Relaxed structures: R-3 ZnPtF6(01-12) on P3221 SiO2(10-10)

1 cell of ZnPtF6(01-12) on 1 of SiO2(10-10), with [2-1-10] along [1-210]; the film is strained by −0.1% and −0.2% in the plane and +0.1% along its normal. The learned potential PET-MAD placed the film on the substrate, for up to three pairs of terminations. DFT then relaxed up to 6 Å on each side of the interface, with the rest of the substrate held and the rest of the film rigid, and the same atoms of each slab alone.

The interface (30 F, 30 O, 5 Pt, 15 Si and 5 Zn atoms), relaxed in r2SCAN+rVV10:
85
Lattice="4.874 0 0 0 5.3827 0 0 0 53.76" pbc="T T F"
O 4.473 4.505 6.942
Si 4.843 3.753 8.194
O 4.135 2.419 8.736
O 1.075 4.196 9.29
O 2.128 1.178 9.88
Si 3.595 1.794 10.125
Si 1.16 5.38 10.401
O 4.555 0.599 10.632
O 3.562 2.972 11.228
O 1.696 4.76 11.785
Si 2.619 3.579 12.388
O 1.676 2.396 12.952
O 3.544 4.193 13.553
O 4.529 1.19 14.121
Si 1.132 1.794 14.347
Si 3.569 0 14.647
O 2.092 0.604 14.873
O 1.107 2.984 15.441
O 4.112 4.779 16.039
Si 0.173 3.588 16.608
O 4.112 2.398 17.176
O 1.107 4.193 17.774
O 2.092 1.19 18.342
Si 3.569 1.794 18.568
Si 1.132 0 18.868
O 4.529 0.604 19.094
O 3.544 2.984 19.662
O 1.675 4.779 20.26
Si 2.61 3.588 20.829
O 1.675 2.398 21.397
O 3.544 4.193 21.995
O 4.529 1.19 22.563
Si 1.132 1.794 22.789
Si 3.58 5.382 23.09
O 2.098 0.599 23.306
O 1.082 2.94 23.92
O 4.18 4.819 24.47
Si 0.308 3.717 25.099
O 4.307 2.764 26.035
O 1.452 4.419 26.001
O 2.267 1.429 26.756
Si 1.354 0.172 27.122
Si 3.75 1.879 27.254
O 4.695 0.557 27.36
F 1.997 4.959 28.468
O 3.62 2.648 28.653
F 0.119 0.518 30.006
F 0.955 3.159 30.001
Pt 4.197 2.226 30.47
Zn 1.725 4.876 30.635
F 2.575 1.249 30.938
F 3.409 3.927 31.01
F 4.848 1.915 32.315
F 0.89 4.627 32.414
F 2.476 2.715 33.579
F 3.235 5.363 33.553
Zn 4.117 1.698 34.15
Pt 1.675 4.384 34.173
F 0.862 0.664 34.746
F 0.089 3.428 34.756
F 2.471 4.153 35.929
F 3.328 1.446 35.992
F 0.839 2.169 37.168
F 0.054 4.936 37.176
Pt 4.117 1.217 37.765
Zn 1.677 3.908 37.764
F 2.526 0.26 38.362
F 3.299 2.878 38.352
F 0.035 0.985 39.536
F 0.891 3.661 39.599
F 2.491 1.767 40.782
F 3.276 4.383 40.775
Zn 4.104 0.734 41.395
Pt 1.686 3.433 41.355
F 0.121 2.453 41.975
F 0.88 5.106 41.95
F 2.521 3.182 43.098
F 3.346 0.485 43.243
F 0.807 1.242 44.533
F 0.071 3.921 44.514
Zn 1.753 2.934 44.885
Pt 4.11 0.216 45.067
F 3.257 1.88 45.638
F 2.544 4.577 45.627
F 4.835 5.358 46.794

The strained slab of R-3 ZnPtF6(01-12) alone (30 F, 5 Pt and 5 Zn atoms), relaxed in r2SCAN+rVV10:
40
Lattice="4.874 0 0 0 5.3827 0 0 0 32" pbc="T T F"
F 3.396 2.454 6.98
F 0.11 0.542 8.126
F 0.817 3.226 8.15
Pt 4.126 2.2 8.704
Zn 1.606 4.868 8.883
F 2.551 1.173 9.226
F 3.285 3.876 9.249
F 0.01 1.917 10.528
F 0.842 4.614 10.673
F 2.479 2.702 11.82
F 3.236 5.352 11.795
Zn 4.13 1.687 12.362
Pt 1.675 4.371 12.411
F 0.866 0.65 12.98
F 0.093 3.414 12.99
F 3.333 1.433 14.226
F 2.476 4.14 14.164
F 0.843 2.155 15.402
F 0.059 4.922 15.41
Pt 4.121 1.203 15.999
Zn 1.681 3.895 15.998
F 2.53 0.246 16.596
F 3.303 2.865 16.587
F 0.039 0.971 17.77
F 0.896 3.647 17.832
F 2.495 1.753 19.016
F 3.28 4.369 19.009
Zn 4.108 0.72 19.629
Pt 1.69 3.419 19.589
F 0.125 2.439 20.209
F 0.884 5.092 20.184
F 2.526 3.168 21.332
F 3.35 0.471 21.477
F 0.075 3.908 22.748
F 0.812 1.228 22.767
Zn 1.757 2.92 23.119
Pt 4.114 0.202 23.301
F 3.261 1.866 23.872
F 2.549 4.563 23.86
F 4.84 5.344 25.028

The interface (30 F, 30 O, 5 Pt, 15 Si and 5 Zn atoms), relaxed in r2SCAN+rVV10:
85
Lattice="4.874 0 0 0 5.3827 0 0 0 53.76" pbc="T T F"
O 0.984 3.945 7.388
O 2.753 0.761 7.627
Si 1.468 5.165 8.177
Si 3.839 1.584 8.395
O 0.406 1.032 8.484
O 3.558 2.802 9.339
O 1.97 4.863 9.742
Si 2.636 3.586 10.437
O 1.626 2.469 11.012
O 3.572 4.16 11.623
O 4.532 1.18 12.146
Si 1.129 1.802 12.391
Si 3.569 0 12.692
O 2.092 0.604 12.918
O 1.107 2.984 13.486
O 4.112 4.779 14.084
Si 0.173 3.588 14.652
O 4.112 2.398 15.221
O 1.107 4.193 15.819
O 2.092 1.19 16.387
Si 3.569 1.794 16.613
Si 1.132 0 16.913
O 4.529 0.604 17.139
O 3.544 2.984 17.707
O 1.675 4.779 18.305
Si 2.61 3.588 18.874
O 1.675 2.398 19.442
O 3.544 4.193 20.04
O 4.529 1.19 20.608
Si 1.132 1.794 20.834
Si 3.569 0 21.134
O 2.092 0.604 21.36
O 1.107 2.984 21.928
O 4.099 4.769 22.527
Si 0.195 3.609 23.101
O 4.176 2.4 23.709
O 1.155 4.273 24.213
O 2.196 1.195 25.002
Si 3.675 1.827 25.132
Si 1.2 5.365 25.406
O 4.628 0.641 25.663
O 3.699 3.092 26.152
O 1.629 4.589 26.752
Si 2.705 3.55 27.342
O 2.284 2.376 28.257
F 3.601 4.681 28.254
F 0.95 0.105 29.551
F 0.059 2.849 29.681
Zn 1.835 1.909 30.024
Pt 4.227 4.567 30.176
F 3.448 0.888 30.685
F 2.641 3.659 30.815
F 1.065 1.697 31.939
F 0.109 4.434 31.921
F 3.384 2.424 33.159
F 2.59 5.162 33.169
Pt 1.795 1.461 33.727
Zn 4.219 4.153 33.763
F 0.201 0.504 34.323
F 0.974 3.123 34.313
F 2.584 1.23 35.496
F 3.441 3.905 35.559
F 0.167 2.012 36.743
F 0.951 4.628 36.736
Zn 1.789 0.985 37.331
Pt 4.229 3.676 37.332
F 2.638 2.719 37.929
F 3.411 5.337 37.919
F 0.147 3.444 39.103
F 1.004 0.737 39.165
F 3.388 1.459 40.342
F 2.604 4.226 40.349
Pt 1.798 0.509 40.922
Zn 4.216 3.192 40.962
F 0.993 2.182 41.517
F 0.233 4.912 41.542
F 2.634 0.258 42.665
F 3.458 2.944 42.81
F 0.184 0.998 44.081
F 0.92 3.7 44.1
Zn 1.865 0.01 44.452
Pt 4.222 2.675 44.634
F 2.657 1.653 45.194
F 3.37 4.339 45.205
F 0.074 2.434 46.361
